Relaxed structures: amorphous SiO2/HfO2 with an oxide layer of 75% B and 25% Th

Each slab has the added oxide between SiO2 below and HfO2 above. Learned potentials melted, quenched and relaxed it. DFT then relaxed only its middle, for up to 12 steps.

A slab (B6Hf24O109Si24Th2), relaxed in r2SCAN:
165
Lattice="10.5 0 0 0 10.5 0 0 0 29" pbc="T T F"
O 5.676 0.878 5.245
O 5.989 3.707 5.378
O 4.788 8.552 5.461
O 7.83 5.786 5.653
O 5.156 6.067 6.008
Si 5.959 2.256 6.128
O -0.001 6.681 6.1
O 2.629 6.923 6.14
Si 5.198 10.013 6.064
Si 6.423 5.077 6.154
Si 4.192 7.309 6.367
O 2.158 2.069 6.522
O 1.403 4.589 6.517
Si 8.938 6.659 6.508
O 8.448 8.192 6.501
O 8.978 0.225 6.736
O 3.774 10.405 6.734
O 7.445 2.252 6.751
Si 1.363 6.176 6.84
O 10.113 2.678 7.043
O 6.44 9.789 7.086
O 4.737 2.256 7.228
Si 1.163 3.161 7.204
Si 3.377 1.341 7.318
Si 8.837 1.728 7.348
Si 8.029 9.513 7.294
O 6.666 4.734 7.748
O 8.926 6.031 8.018
O 4.245 7.67 7.965
O 1.363 6.406 8.468
O 6.693 7.176 8.589
Si 7.486 5.762 8.702
O 2.813 1.052 8.815
O 1.645 3.34 8.759
O 8.263 9.516 8.904
O 8.643 1.626 8.956
Si 5.213 7.354 9.206
Si 2.599 2.439 9.733
Si 8.294 0.319 9.879
O 3.753 3.534 10.046
O 4.873 5.964 9.974
Si 0.839 6.693 9.969
O 5.152 8.704 10.106
O 7.843 5.376 10.23
O 9.791 7.173 10.228
O 6.812 0.343 10.534
O 1.745 7.881 10.599
O 0.997 5.32 10.848
Si 4.47 4.689 10.915
O 9.399 0.151 11.047
Si 5.516 9.998 11.012
O 4.365 0.628 11.089
O 2.229 1.689 11.135
Si 8.664 6.449 11.153
B 3.032 0.599 11.422
O 5.741 3.951 11.584
O 7.518 7.441 11.726
O 2.565 9.973 11.989
O 3.573 5.317 12.086
Si 1.78 8.595 12.063
O 8.048 2.845 12.244
O 10.367 3.382 12.347
Si 0.35 4.92 12.289
O 9.447 5.78 12.403
O 5.81 9.346 12.487
O 0.281 8.951 12.575
Si 9.667 10.129 12.555
Si 6.538 3.228 12.771
Si 7.108 8.485 12.88
B 9.152 3.198 12.959
O 2.53 7.587 13.074
O 8.325 9.469 13.164
Si 2.843 6.013 13.352
O 1.388 5.272 13.473
O 9.97 0.842 13.569
O 5.892 2.041 13.601
O 6.853 4.458 13.89
O 9.038 3.574 14.301
O 6.789 7.697 14.293
O 1.691 1.061 14.366
B 0.364 1.006 14.604
O 3.792 5.866 14.636
B 7.869 4.052 14.798
B 7.314 8.176 15.525
Th 6.005 0.971 15.651
O 4.123 10.337 15.665
Th 5.67 5.863 15.784
O 0.008 1.077 15.937
O 7.414 9.45 15.876
O 8.087 1.524 16.022
Hf 2.634 1.025 16.122
O 7.508 4.234 16.081
O 4.009 2.521 16.155
O 7.519 7.227 16.469
B 9.262 1.213 16.702
O 5.005 7.178 17.448
O 9.112 0.065 17.664
O 9.498 2.371 17.73
O 5.955 2.183 17.784
O 2.039 2.265 17.794
O 5.681 4.702 17.811
O 2.541 10.29 17.777
O 2.349 4.724 17.944
Hf 3.987 3.363 18.046
O 9.312 4.827 18.038
Hf 7.892 8.91 18.014
O 5.836 9.909 18.003
Hf 7.603 3.534 18.131
O 2.229 7.643 18.198
Hf 3.878 8.759 18.268
Hf 0.558 3.703 18.356
O 9.546 7.873 18.439
O 7.264 7.376 19.305
Hf 2.21 0.902 19.44
Hf 5.876 0.867 19.396
Hf 2.454 6.175 19.407
Hf 5.664 6.186 19.367
Hf 9.093 6.282 19.41
Hf 9.402 1.001 19.478
O 4.05 2.048 19.496
O 7.644 2.139 19.603
O 0.53 2.38 19.823
O 4.066 4.816 19.84
O 7.433 4.856 19.792
O 0.562 5.242 19.831
O 4.145 7.425 19.84
O 7.69 10.093 19.837
O 3.986 10.096 19.899
O 0.544 10.277 19.913
O 2.297 0.81 21.544
O 5.797 0.814 21.544
O 9.29 0.815 21.545
O 2.299 6.06 21.543
O 5.796 6.063 21.542
O 9.29 6.064 21.543
O 2.302 3.534 21.735
O 5.802 3.537 21.74
O 9.302 3.538 21.741
O 2.303 8.784 21.736
O 5.803 8.787 21.741
O 9.301 8.789 21.741
Hf 0.552 4.651 22.027
Hf 4.052 4.652 22.027
Hf 7.551 4.654 22.03
Hf 0.552 9.9 22.028
Hf 4.053 9.901 22.029
Hf 7.551 9.904 22.032
Hf 2.302 2.065 23.127
Hf 5.802 2.066 23.13
Hf 9.301 2.068 23.13
Hf 2.302 7.314 23.125
Hf 5.802 7.314 23.129
Hf 9.301 7.317 23.128
O 0.549 0.771 23.497
O 4.052 0.771 23.5
O 7.547 0.775 23.504
O 0.549 6.021 23.495
O 4.052 6.02 23.499
O 7.547 6.024 23.502
O 0.554 3.212 23.553
O 4.05 3.213 23.554
O 7.553 3.216 23.556
O 0.554 8.462 23.553
O 4.051 8.462 23.554
O 7.553 8.465 23.556

A slab (B6Hf24O109Si24Th2), relaxed in r2SCAN:
165
Lattice="10.5 0 0 0 10.5 0 0 0 29" pbc="T T F"
O 8.543 4.627 5.427
O 10.306 6.548 5.449
O 1.223 1.496 5.458
O 0.797 4.043 5.451
O 3.434 2.932 5.742
O 5.775 4.204 5.688
O 0.224 9.252 5.787
Si 10.056 5 5.931
Si 1.808 2.898 6.067
Si 1.114 0.074 6.239
Si 7.151 4.893 6.251
O 6.842 6.506 6.283
O 2.092 7.518 6.279
Si 0.482 7.724 6.331
O 2.669 10.062 6.292
Si 4.738 3.371 6.645
O 4.549 8.046 6.589
Si 3.081 8.616 6.927
Si 5.918 7.465 7.22
O 5.706 2.26 7.415
O 0.391 0.531 7.607
O 10.038 4.964 7.562
O 1.788 3.089 7.704
O 7.397 4.171 7.697
O 6.677 8.809 7.702
O 8.363 1.619 7.792
O 4.088 4.281 7.841
O 0.072 7.45 7.906
Si 7.131 2.637 8.182
Si 9.507 0.617 8.415
O 5.611 6.534 8.512
O 2.691 8.867 8.492
O 8.942 9.605 8.519
Si 2.647 4.184 8.577
O 1.87 5.605 8.566
Si 0.286 5.98 8.587
Si 7.537 9.067 9.047
O 6.927 2.604 9.773
O 9.995 0.934 9.887
O 7.521 7.678 9.878
O 2.676 3.574 10.038
Si 6.278 6.64 9.988
O 10.228 5.864 10.087
Si 2.957 9.226 10.094
O 6.956 10.136 10.111
O 4.51 9.611 10.343
O 9.76 3.32 10.634
O 6.967 5.311 10.551
O 2.197 0.011 10.812
O 2.663 7.814 10.889
O 5.136 7.057 11.05
Si 9.749 1.791 11.188
Si 5.755 10.156 11.209
Si 6.898 2.2 11.336
Si 10.132 4.753 11.258
O 5.628 1.231 11.59
Si 2.502 3.962 11.584
Si 3.693 6.868 11.739
O 8.289 1.504 11.789
O 3.441 5.259 11.816
O 1.04 4.528 12.015
Si 2.018 1.004 12.133
Si 7.355 4.976 12.081
O 0.447 1.443 12.206
O 2.798 2.5 12.253
O 6.788 3.487 12.3
O 8.961 5.162 12.291
O 6.025 9.327 12.584
O 6.655 5.932 13.163
O 3.612 7.381 13.28
O 2.522 0.307 13.486
B 5.977 9.627 13.939
O 8.96 10.493 13.916
O 4.911 4.709 14.172
B 5.994 5.548 14.282
O 1.184 6.672 14.288
O 5.632 0.379 14.368
O 9.243 8.048 14.497
Si 2.698 7.152 14.595
B 9.285 9.349 14.641
B 3.783 4.691 14.915
O 6.202 8.688 14.923
B 9.368 0.699 15.065
Th 3.786 1.197 15.108
O 3.122 3.515 15.165
O 8.826 5.004 15.35
O 9.456 1.957 15.428
O 3.279 5.863 15.439
O 6.492 5.88 15.51
Hf 10.142 6.538 15.462
O 2.758 8.456 15.541
O 9.736 10.014 15.845
B 7.462 4.945 15.948
O 7.066 3.554 15.969
Hf 9.277 3.429 16.797
O 2.438 0.878 16.913
Hf 6.277 8.797 16.894
O 0.405 4.993 17.035
O 4.66 2.251 17.138
O 0.221 7.52 17.089
O 8.002 7.696 17.232
O 4.53 9.897 17.251
O 7.743 5.109 17.441
Hf 2.578 9.176 17.383
O 7.605 10.218 17.421
Th 2.378 3.639 17.452
O 4.378 4.811 17.633
O 0.31 2.484 17.831
Hf 6.1 3.625 17.832
Hf 9.411 9.091 17.826
O 0.768 9.812 17.903
O 8.078 2.635 18.16
O 5.757 7.434 18.374
O 2.699 7.48 18.439
Hf 4.302 0.983 18.825
Hf 0.537 6.313 18.845
Hf 1.014 0.994 18.945
Hf 7.754 6.449 18.922
Hf 7.524 0.968 19.048
Hf 4.234 6.266 18.969
O 2.656 2.27 19.18
O 5.888 2.257 19.301
O 2.301 5.128 19.331
O 9.481 7.699 19.324
O 9.43 0.09 19.365
O 9.484 5.156 19.391
O 2.693 10.206 19.401
O 6.108 5.096 19.459
O 5.932 10.24 19.464
O 0.735 0.987 21.069
O 4.242 0.983 21.064
O 7.747 0.983 21.064
O 0.745 6.239 21.078
O 4.251 6.238 21.07
O 7.745 6.236 21.073
O 0.742 3.713 21.267
O 4.245 3.71 21.255
O 7.745 3.709 21.264
O 0.74 8.958 21.27
O 4.241 8.958 21.263
O 7.745 8.956 21.266
Hf 5.994 10.072 21.547
Hf 2.496 4.829 21.554
Hf 5.995 4.827 21.552
Hf 9.493 4.828 21.56
Hf 2.491 10.075 21.553
Hf 9.491 10.076 21.554
Hf 4.243 2.24 22.646
Hf 0.741 2.24 22.654
Hf 7.742 2.236 22.65
Hf 0.742 7.492 22.663
Hf 4.244 7.489 22.657
Hf 7.743 7.488 22.66
O 2.491 0.948 23.021
O 5.994 0.944 23.016
O 9.489 0.945 23.027
O 2.501 6.197 23.028
O 5.994 6.194 23.029
O 9.492 6.196 23.035
O 2.496 3.388 23.076
O 5.99 3.386 23.077
O 9.491 3.387 23.084
O 2.492 8.64 23.084
O 5.992 8.638 23.08
O 9.491 8.639 23.088

A slab (B6Hf24O109Si24Th2), relaxed in r2SCAN:
165
Lattice="10.5 0 0 0 10.5 0 0 0 29" pbc="T T F"
O 4.267 8.167 5.225
O 5.078 5.465 5.279
O 4.216 2.88 5.354
O 3.462 0.288 5.468
O 1.594 2.156 5.747
O 9.48 2.924 5.665
O 6.843 3.628 5.718
Si 5.203 6.975 5.904
O 1.657 8.867 5.864
Si 3.172 1.799 6.025
Si 5.261 3.991 5.979
O 6.788 7.422 6.007
Si 3.259 9.254 5.976
O 10.28 0.239 6.101
O 8.656 5.58 6.188
O 9.494 8.159 6.237
Si 0.085 1.847 6.297
Si 8.335 3.964 6.292
Si 0.212 9.227 6.588
Si 8.275 7.118 6.668
O 4.516 6.729 7.344
O 3.715 9.208 7.546
O 3.427 1.845 7.636
O 4.916 3.97 7.591
O 0.013 2.103 7.898
O 8.313 3.641 7.873
O 0.502 9.185 8.206
O 8.092 7.309 8.289
Si 3.869 7.798 8.344
Si 4.4 2.756 8.564
Si 9.313 2.744 8.766
O 2.362 7.375 8.772
O 5.733 1.923 8.959
Si 1.065 8.147 9.295
O 8.251 1.768 9.553
O 10.387 7.075 9.586
Si 8.826 7.47 9.726
O 4.749 7.934 9.687
O 3.549 3.324 9.792
O 10.151 3.319 10.055
Si 6.766 1.61 10.184
O 8.74 8.972 10.373
O 3.397 5.855 10.523
O 1.502 9.004 10.575
O 8.095 6.463 10.749
O 6.782 0.13 10.86
Si 3.164 4.354 10.985
Si 4.334 7.065 11.002
O 1.515 1.675 11.371
O 6.294 2.584 11.418
Si 0.575 3.023 11.352
O 1.624 4.245 11.427
O 5.612 6.361 11.628
Si 7.841 9.629 11.571
Si 7.097 6.798 11.977
O 3.547 8.018 12.018
Si 2.05 8.615 12.043
O 4.137 4.01 12.22
O 7.076 8.387 12.28
O 4.055 1.437 12.36
Si 5.07 2.728 12.482
Si 2.462 1.091 12.563
O 1.049 7.476 12.579
O 10.183 2.936 12.702
O 2.166 10.024 12.8
O 8.705 10.325 12.779
O 7.524 5.905 13.229
O 9.916 5.943 13.345
B 8.706 5.377 13.635
B 0.271 7.01 13.598
O 5.721 3.002 13.937
O 1.946 1.762 13.97
Si 9.713 3.01 14.234
O 8.581 4.173 14.275
Si 8.42 0.078 14.387
O 6.828 0.017 14.61
O 4.603 6.681 14.602
O 9.011 1.608 14.75
O 0.316 7.599 14.8
O 3.578 0.486 15.076
B 2.386 1.162 15.12
O 2.503 5.526 15.059
B 5.968 3.271 15.235
B 3.589 6.269 15.401
O 0.2 3.326 15.481
O 7.756 7.141 15.534
O 9.193 9.66 15.476
Hf 5.321 0.154 15.889
O 5.795 4.445 15.97
O 6.197 2.207 16.107
Hf 5.954 6.633 16.081
Hf 9.422 7.746 16.184
O 1.656 1.316 16.273
Hf 1.47 4.634 16.46
O 10.219 5.741 16.575
O 5.269 8.792 16.551
O 3.845 6.499 16.779
Th 9.663 1.843 17.404
O 4.47 1.069 17.557
O 3.144 3.489 17.582
Hf 5.166 3.102 17.712
O 8.113 0.394 17.874
Hf 2.572 1.368 18.077
O 8.607 3.837 18.125
O 6.228 6.878 18.128
O 1.581 5.662 18.183
O 9.038 7.301 18.212
O 2.554 9.807 18.218
O 0.611 3.45 18.329
Hf 9.952 5.432 18.55
Th 4.194 8.035 18.504
O 0.61 0.779 18.826
O 5.792 4.456 18.944
O 6.198 2.005 19.172
O 6.057 9.071 19.484
Hf 7.248 0.281 19.632
Hf 2.203 4.201 19.637
Hf 7.52 7.496 19.571
Hf 7.384 3.643 19.732
O 2.944 2.208 19.934
O 0.774 7.959 19.861
Hf 1.432 9.817 19.911
O 8.369 5.563 20.123
O 8.52 1.921 20.215
O 3.414 5.587 20.221
O 8.536 9.127 20.213
O 3.22 8.973 20.342
O 0.661 5.644 20.448
B 1.118 6.918 20.645
O 1.982 0.244 21.824
O 7.231 0.241 21.824
O 1.981 3.742 21.825
O 7.229 3.743 21.826
O 1.981 7.243 21.823
O 7.232 7.239 21.823
O 4.509 0.243 22.025
O 9.761 0.24 22.023
O 4.509 3.746 22.024
O 9.759 3.737 22.025
O 4.51 7.244 22.022
O 9.76 7.241 22.021
Hf 3.399 1.994 22.308
Hf 8.648 1.989 22.309
Hf 3.398 5.495 22.309
Hf 8.649 5.49 22.308
Hf 3.399 8.992 22.308
Hf 8.65 8.991 22.308
Hf 0.737 0.239 23.411
Hf 5.984 0.241 23.411
Hf 0.735 3.738 23.411
Hf 5.984 3.743 23.412
Hf 0.734 7.239 23.41
Hf 5.987 7.241 23.41
O 2.033 1.99 23.782
O 4.839 1.995 23.837
O 7.279 1.991 23.78
O 10.091 1.988 23.836
O 2.033 5.493 23.782
O 4.842 5.495 23.835
O 7.283 5.494 23.783
O 10.092 5.489 23.833
O 2.033 8.991 23.782
O 4.841 8.992 23.835
O 7.282 8.994 23.78
O 10.091 8.989 23.835

A slab (B6Hf24O109Si24Th2), relaxed in r2SCAN:
165
Lattice="10.5 0 0 0 10.5 0 0 0 29" pbc="T T F"
O 6.141 0.869 5.289
O 4.824 8.987 5.41
O 6.362 3.542 5.516
O 5.346 5.989 5.468
O 8.602 1.873 5.576
O 3.577 0.885 5.91
Si 7.016 2.098 5.916
Si 4.957 0.007 6.017
O 10.083 3.88 6.039
O 0.947 1.643 6.05
O 1.465 5.712 6.144
O 9.335 6.486 6.1
Si 5.143 7.518 6.077
Si 9.977 2.309 6.385
Si 5.979 4.816 6.446
Si 10.425 5.354 6.596
O 6.708 7.78 6.558
Si 2.174 0.802 6.73
O 1.809 9.721 6.702
O 3.753 7.246 6.94
Si 7.979 6.825 6.976
O 7.331 5.355 7.165
Si 2.366 6.455 7.294
O 6.782 2.084 7.529
O 5.356 10.391 7.615
O 5.014 4.557 7.726
O 1.222 7.476 7.84
O 9.706 1.882 7.931
Si 1.21 9.049 8.049
O 10.347 5.186 8.211
O 2.41 1.189 8.326
O 8.545 7.534 8.295
O 10.334 9.829 8.325
Si 6.513 0.741 8.386
O 2.702 5.34 8.421
O 7.905 10.429 8.405
Si 9.359 0.531 8.766
Si 4.13 4.897 9.042
O 2.175 9.4 9.339
Si 2.274 0.481 9.764
Si 10.111 5.226 9.808
O 4.726 6.181 9.822
Si 8.707 7.274 9.865
O 6.409 1.192 9.96
O 8.315 5.593 10.015
O 4.191 3.628 10.057
O 9.034 1.158 10.244
O 10.248 6.846 10.204
O 7.474 3.466 10.274
O 3.528 1.111 10.536
O 0.973 0.911 10.583
B 7.348 4.737 10.637
O 7.847 8.284 10.735
Si 7.646 1.92 10.802
O 10.481 4.053 10.77
Si 3.874 2.525 11.246
Si 5.119 6.245 11.399
O 6.474 5.308 11.485
O 5.468 7.794 11.704
Si 6.842 8.563 12.012
O 2.629 3.186 12.08
Th 0.061 2.024 12.236
O 5.157 2.07 12.201
O 8.194 2.039 12.305
O 1.87 8.882 12.26
O 6.676 10.137 12.311
O 3.971 5.717 12.364
O 9.712 8.082 12.632
O 4.204 10.166 12.551
O 1.131 6.374 12.921
Si 5.459 0.611 12.956
Si 0.809 7.939 13.022
Si 2.778 9.914 13.191
Hf 2.455 4.878 13.302
O 7.467 7.722 13.294
O 1.809 0.741 13.386
B 8.838 7.583 13.547
O 0.594 3.71 13.877
O 9.963 0.554 14.426
O 5.677 0.788 14.529
O 0.675 8.488 14.587
O 3.605 4.011 14.748
O 9.11 6.863 14.692
O 2.933 9.408 14.701
B 8.826 0.092 15.078
O 2.393 6.207 15.131
O 8.321 9.352 15.07
O 8.886 3.147 15.337
Si 10.443 3.581 15.393
Hf 1.284 10.439 15.39
O 5.793 6.49 15.464
Hf 0.523 6.788 15.746
Hf 7.332 7.626 15.75
O 8.145 0.968 15.989
O 2.896 0.978 16.128
B 8.135 2.356 16.147
O 0.893 2.49 16.142
Hf 2.868 3.023 16.219
O 0.062 4.944 16.196
Hf 4.028 6.03 16.249
Th 5.819 0.622 16.806
O 7.24 2.752 17.106
O 6.512 8.9 17.052
O 3.711 7.514 17.348
O 0.381 7.585 17.437
O 0.976 10.191 17.375
O 4.292 2.281 17.495
O 3.291 4.563 17.492
O 8.092 6.971 17.523
Hf 2.627 0.706 18.224
O 4.345 10.147 18.226
B 8.737 6.288 18.571
O 7.241 0.143 18.724
O 8.723 4.984 18.754
O 5.805 4.714 18.874
Hf 7.436 8.591 18.954
B 8.515 0.532 19.144
Hf 7.369 3.519 19.09
Hf 3.822 8.381 19.12
Hf 0.59 8.732 19.055
Hf 4.224 3.529 19.152
O 9.306 9.888 19.233
O 8.836 1.817 19.432
O 2.484 2.244 19.434
O 9.127 7.273 19.51
O 2.233 9.803 19.541
O 5.742 2.248 19.604
O 2.129 7.349 19.6
O 5.742 7.722 19.552
O 0.465 3.36 21.227
O 3.959 3.362 21.225
O 7.467 3.359 21.224
O 0.464 8.609 21.222
O 3.959 8.611 21.222
O 7.467 8.61 21.22
O 0.468 0.833 21.417
O 3.967 0.837 21.416
O 7.468 0.834 21.418
O 0.47 6.081 21.418
O 3.967 6.085 21.417
O 7.469 6.083 21.412
Hf 2.217 1.954 21.71
Hf 5.718 1.951 21.708
Hf 9.219 1.951 21.71
Hf 2.217 7.202 21.709
Hf 5.719 7.201 21.703
Hf 9.22 7.2 21.705
Hf 0.468 4.616 22.811
Hf 3.967 4.619 22.808
Hf 7.469 4.617 22.805
Hf 0.467 9.864 22.807
Hf 3.966 9.868 22.806
Hf 7.468 9.864 22.805
O 2.218 0.517 23.236
O 5.717 0.515 23.235
O 9.218 0.514 23.237
O 2.216 3.326 23.182
O 5.716 3.327 23.176
O 9.218 3.324 23.18
O 2.22 5.768 23.238
O 5.72 5.767 23.232
O 9.217 5.766 23.234
O 2.215 8.576 23.178
O 5.717 8.575 23.171
O 9.217 8.572 23.174

A slab (B6Hf24O109Si24Th2), relaxed in r2SCAN:
165
Lattice="10.5 0 0 0 10.5 0 0 0 29" pbc="T T F"
O 1.266 4.502 5.26
O 9.204 5.132 5.437
O 0.423 7.21 5.369
O 2.024 1.841 5.586
O 6.231 4.824 5.625
O 7.524 7.031 5.694
O 1.295 9.807 5.653
Si 0.225 5.643 5.825
O 9.134 9.117 5.808
O 6.347 9.361 5.775
O 3.734 3.728 5.969
Si 7.704 5.474 6.032
Si 2.143 3.384 6.089
Si 0.193 8.676 6.093
O 3.873 10.435 6.177
Si 2.305 0.413 6.319
Si 7.675 8.526 6.255
Si 4.957 4.532 6.654
Si 5.14 9.681 6.85
O 4.251 5.845 7.292
O 0.579 5.734 7.418
O 1.551 3.405 7.631
O 7.866 5.01 7.58
O 4.654 8.32 7.589
O 0.396 8.59 7.685
O 2.048 0.667 7.903
O 5.615 3.677 7.87
O 7.579 8.41 7.881
O 5.914 10.472 8.052
O 7.849 2.363 8.319
Si 7.139 3.821 8.399
Si 4.088 7.032 8.379
Si 1.022 4.642 8.543
O 2.556 7.418 8.73
Si 7.001 9.549 8.875
Si 1.189 8.236 9.033
O 8.279 10.475 9.229
Si 2.171 0.593 9.52
O 10.227 4.692 9.544
O 2.236 4.865 9.624
O 3.641 1.271 9.696
Si 7.834 1.458 9.658
O 4.879 6.572 9.707
O 1.744 9.546 9.826
O 7.147 4.257 9.949
O 0.16 7.375 9.923
O 6.327 1.382 10.212
O 6.465 8.916 10.269
O 1.245 1.394 10.615
Si 10.184 5.986 10.586
Si 4.827 1.337 10.799
O 8.823 1.974 10.792
O 8.674 6.122 11.114
Si 2.183 4.9 11.263
Si 7.531 4.983 11.328
Si 4.848 6.397 11.32
O 4.603 10.369 11.467
Si 5.646 9.172 11.646
O 0.811 5.642 11.714
O 4.764 2.543 11.834
O 3.546 5.571 11.799
O 2.195 3.433 11.926
O 6.171 5.652 11.878
O 4.79 7.851 11.999
Si 1.365 2.024 12.118
Si 8.861 2.483 12.31
O 8.148 3.931 12.388
O 10.418 2.456 12.705
O 6.537 9.549 12.948
O 2.253 1.285 13.245
O 8.013 1.512 13.291
Th 4.004 2.875 13.871
O 4.609 0.553 14.235
O 2.188 7.681 14.323
O 0.358 9.974 14.323
Si 5.919 10.123 14.346
B 8.19 0.995 14.529
O 2.471 4.275 14.7
Th 2.506 9.79 15.036
O 7.163 0.327 15.142
B 0.03 0.459 15.157
O 9.348 1.171 15.243
O 5.878 3.47 15.164
O 5.257 8.891 15.174
B 1.611 7.192 15.42
B 1.473 4.581 15.532
O 1.096 5.937 15.786
B 5.553 7.772 15.943
O 1.007 0.825 16.088
O 0.743 3.689 16.246
O 4.239 2.259 16.301
B 5.471 2.938 16.3
O 4.438 7.091 16.324
O 6.821 7.504 16.361
O 1.447 8.052 16.504
Hf 0.358 2.234 17.475
O 6.097 2.88 17.571
O 3.009 10.228 17.596
O 9.011 3.204 17.738
O 6.022 0.374 18.019
O 9.406 0.653 18.003
O 2.472 5.234 17.963
O 5.917 5.404 17.974
O 9.377 6.048 18.013
Hf 0.878 6.686 18.049
Hf 4.111 1.383 18.121
Hf 7.434 6.816 18.127
O 2.286 2.287 18.212
Hf 4.139 6.488 18.184
Hf 7.689 1.721 18.301
O 5.533 7.805 18.889
O 0.367 8.466 18.902
O 2.68 7.632 18.978
O 7.938 8.543 19.037
O 0.431 3.142 19.423
Hf 9.335 4.403 19.401
Hf 2.295 9.522 19.359
Hf 2.363 3.926 19.495
Hf 5.887 4.13 19.516
Hf 6.094 9.564 19.505
Hf 9.52 9.788 19.47
O 4.27 2.868 19.57
O 7.605 3.029 19.795
O 4.157 0.01 19.909
O 0.679 5.589 19.889
O 7.597 5.606 19.931
O 0.771 0.26 19.987
O 7.702 0.385 19.989
O 4.196 5.387 19.984
O 5.934 4.342 21.603
O 9.431 4.345 21.601
O 2.431 4.35 21.6
O 2.426 9.596 21.6
O 5.932 9.593 21.605
O 9.422 9.596 21.604
O 2.431 1.62 21.802
O 5.932 1.617 21.809
O 9.429 1.621 21.804
O 2.429 6.873 21.786
O 5.928 6.867 21.794
O 9.426 6.87 21.79
Hf 0.678 0.506 22.09
Hf 4.179 0.506 22.096
Hf 7.68 0.503 22.097
Hf 0.678 5.755 22.078
Hf 4.177 5.753 22.084
Hf 7.678 5.751 22.084
Hf 2.431 3.092 23.186
Hf 5.933 3.088 23.19
Hf 9.433 3.091 23.188
Hf 2.427 8.336 23.179
Hf 5.929 8.334 23.184
Hf 9.427 8.335 23.182
O 0.682 1.94 23.617
O 4.181 1.94 23.622
O 7.683 1.938 23.625
O 0.68 4.381 23.551
O 4.178 4.38 23.556
O 7.683 4.379 23.558
O 0.679 7.185 23.606
O 4.176 7.184 23.61
O 7.678 7.182 23.61
O 0.674 9.626 23.555
O 4.174 9.624 23.558
O 7.677 9.623 23.564

A slab (B6Hf24O109Si24Th2), relaxed in r2SCAN:
165
Lattice="10.5 0 0 0 10.5 0 0 0 29" pbc="T T F"
O 4.432 2.27 5.228
O 1.666 3.479 5.345
O 6.175 0.134 5.513
O 7.003 2.709 5.646
O 9.395 3.806 5.572
O 8.606 9.774 5.897
Si 5.783 1.675 5.955
Si 3.135 2.977 5.961
O 7.207 5.324 6.188
O 6.801 7.912 6.17
O 0.163 8.031 6.22
Si 0.353 3.848 6.296
Si 7.929 3.869 6.299
Si 7.053 9.508 6.34
O 0.58 0.2 6.453
O 3.737 4.37 6.526
Si 10.016 9.482 6.636
O 2.503 6.864 6.673
O 0.433 5.36 6.913
O 2.725 1.775 6.966
Si 6.63 6.561 7.075
Si 0.928 6.899 7.126
Si 3.577 5.791 7.272
O 0.365 2.667 7.443
O 5.041 6.431 7.364
Si 1.262 1.297 7.456
O 5.627 1.62 7.59
O 8.175 3.65 7.885
O 6.676 9.743 7.912
O 9.646 9.429 8.204
O 7.392 6.573 8.52
Si 6.426 0.661 8.647
O 2.892 5.455 8.703
O 0.65 7.372 8.681
O 1.536 0.612 8.885
O 7.923 1.244 8.91
Si 8.167 2.805 9.243
Si 10.313 8.539 9.414
O 5.414 0.731 9.923
O 3.725 2.962 9.982
Si 3.648 4.63 9.962
O 5.19 5.152 10.034
Si 7.715 7.086 10.006
O 9.53 2.813 10.073
O 6.971 3.286 10.236
O 9.135 7.802 10.222
Si 1.441 0.343 10.47
O 0.717 9.376 10.483
O 6.634 8.144 10.604
Si 4.217 1.542 10.694
O 2.991 0.492 10.926
Si 6.466 4.663 10.902
O 7.681 5.723 10.882
O 2.968 5.134 11.325
O 0.601 1.354 11.416
Si 9.686 2.138 11.543
O 0.429 4.821 11.736
O 8.572 1.01 11.923
B 6.649 8.35 11.956
O 4.788 1.863 12.182
O 6.028 4.44 12.431
Si 1.884 4.773 12.447
O 7.073 9.503 12.51
O 9.345 3.319 12.604
B 9.904 4.583 12.646
O 6.249 7.315 12.759
O 2.143 3.256 13.011
Si 7.879 0.234 13.149
O 9.612 5.478 13.604
Si 5.17 1.798 13.727
B 5.885 4.399 13.758
O 1.888 5.716 13.758
O 6.657 1.112 13.902
B 1.833 3.071 14.347
Si 6.366 7.099 14.345
O 5.419 3.284 14.382
O 8.793 10.469 14.443
O 4.135 0.949 14.629
O 6.202 5.467 14.607
O 0.552 2.857 14.768
O 7.822 7.546 14.934
Hf 0.413 6.049 15.044
O 5.124 7.853 15.066
O 0.465 8.002 15.197
O 2.814 3.226 15.267
O 7.983 2.737 15.742
B 5.19 9.031 15.763
O 1.786 0.294 15.946
O 6.318 9.707 15.921
Si 3.369 0.598 16.034
Hf 7.602 0.767 16.023
O 9.614 4.852 16.251
B 7.984 7.705 16.295
O 3.972 9.518 16.331
Hf 9.965 2.899 16.407
Hf 0.294 9.483 16.412
O 1.735 5.628 16.706
Th 7.146 4.578 16.945
O 8.972 8.423 16.926
O 9.429 0.785 17.016
Hf 2.952 4.07 17.035
O 7.149 7.025 17.135
O 3.82 1.581 17.254
O 4.869 4.474 17.456
O 1.184 2.94 17.598
O 6.629 1.268 17.724
O 4.559 7.071 17.84
O 1.426 8.615 17.824
O 8.581 3.192 18.276
Hf 3.451 8.563 18.297
O 8.846 5.877 18.554
Th 0.98 6.328 18.994
Hf 8.105 7.826 18.993
Hf 4.901 1.299 19.072
O 2.72 4.644 19.098
O 8.054 9.772 19.065
O 4.521 9.94 19.093
Hf 8.275 1.164 19.212
O 6.556 4.711 19.293
Hf 4.837 5.826 19.34
Hf 1.331 2.903 19.567
O 10.107 1.873 19.945
O 3.156 2.083 19.9
O 0.053 4.465 19.881
Hf 8.507 4.498 19.868
O 6.438 7.242 19.927
O 3.049 7.297 19.869
O 6.614 1.986 20.034
O 9.944 7.603 19.959
O 1.328 0.698 21.593
O 4.829 0.702 21.592
O 8.335 0.698 21.593
O 1.327 5.948 21.593
O 8.335 5.949 21.593
O 4.825 5.95 21.591
O 1.327 3.226 21.789
O 4.824 3.229 21.785
O 8.325 3.226 21.791
O 1.324 8.476 21.792
O 4.823 8.478 21.789
O 8.321 8.475 21.791
Hf 3.075 2.115 22.076
Hf 6.574 2.116 22.077
Hf 10.076 2.113 22.076
Hf 3.073 7.365 22.078
Hf 6.572 7.365 22.079
Hf 10.073 7.363 22.079
Hf 1.327 4.699 23.178
Hf 4.824 4.7 23.176
Hf 8.328 4.7 23.177
Hf 8.325 9.949 23.178
Hf 1.325 9.95 23.178
Hf 4.824 9.951 23.177
O 3.074 0.745 23.549
O 6.576 0.745 23.547
O 6.576 5.994 23.548
O 10.076 0.743 23.55
O 3.077 3.554 23.602
O 6.573 3.555 23.602
O 10.076 3.553 23.6
O 3.074 5.996 23.55
O 10.077 5.994 23.553
O 3.075 8.805 23.603
O 6.57 8.804 23.605
O 10.072 8.803 23.603
